Relaxed point defects in InN (Fm-3m)

Each is one defect in a periodic cell, named by the atoms that it adds and removes. Nearby atoms may have rearranged, and its site needn't be the most stable one. Unless it was free, the lattice is the bulk crystal's, which may come from another functional.

One In vacancy (In35N36, net moment 2.8 μB), relaxed in r2SCAN:
71
Lattice="0 -4.655 9.31 9.31 0 4.655 -13.965 13.965 -13.965" pbc="T T T"
N -11.642 11.642 -11.642
In -9.314 9.314 -9.314
In -11.651 11.629 -9.31
N -9.325 11.617 -9.304
In -6.928 11.694 -9.31
N -6.983 6.983 -6.983
N -9.303 9.313 -7.002
In -6.98 9.316 -6.999
N -6.976 11.644 -6.988
In -4.654 11.702 -7.041
N -4.654 9.296 -6.945
In -4.651 4.651 -4.651
N -4.652 6.963 -4.662
In -2.328 6.983 -4.655
N -11.454 9.306 -4.662
In -9.271 9.317 -4.651
N -7.02 9.311 -4.669
In -4.648 9.314 -4.694
N -2.307 9.304 -4.67
In -6.966 6.985 -4.649
N -4.659 9.303 -2.511
N -2.323 2.323 -2.323
N -4.661 4.64 -2.348
In -6.983 4.655 -2.328
In -2.336 4.655 -2.314
In -9.31 6.996 -2.319
N -6.977 6.989 -2.321
In -4.655 7.037 -2.271
N -2.334 6.988 -2.321
In -0.006 6.999 -2.325
In -6.924 9.311 -2.263
In -2.384 9.31 -2.273
In -2.263 2.269 -0.001
N -4.669 2.365 -0.001
N 0.007 2.511 -0.004
N -7.002 4.648 -0.003
In -4.651 4.616 -0.007
N -2.328 4.655 0
In -0.004 4.694 0.007
N 2.347 4.662 0.003
N -4.662 6.799 0.004
N 0.014 6.945 0.001
In -2.392 7.041 0.001
In -2.271 0 2.273
In 2.269 -0.001 2.263
N 4.655 0 2.328
In -4.649 2.311 2.325
N -2.321 2.322 2.321
In 0 2.273 2.271
N 2.322 2.321 2.321
In 4.655 2.314 2.319
In -2.319 4.655 2.314
N 0.006 4.67 2.348
N 0.004 0.007 2.511
In 2.311 2.325 4.649
N 0 -2.328 4.655
N -2.348 0.006 4.67
In -0.007 -0.004 4.694
N 2.365 -0.001 4.669
In 4.616 -0.007 4.651
N 6.799 0.004 4.662
N -0.003 2.347 4.662
N -0.001 0.014 6.945
In -0.001 -2.392 7.041
N 2.321 -2.334 6.988
In 4.655 -2.328 6.983
In 2.325 -0.006 6.999
N 4.648 -0.003 7.002
In 2.273 -2.384 9.31
N 4.67 -2.307 9.304
In 6.996 -2.319 9.31
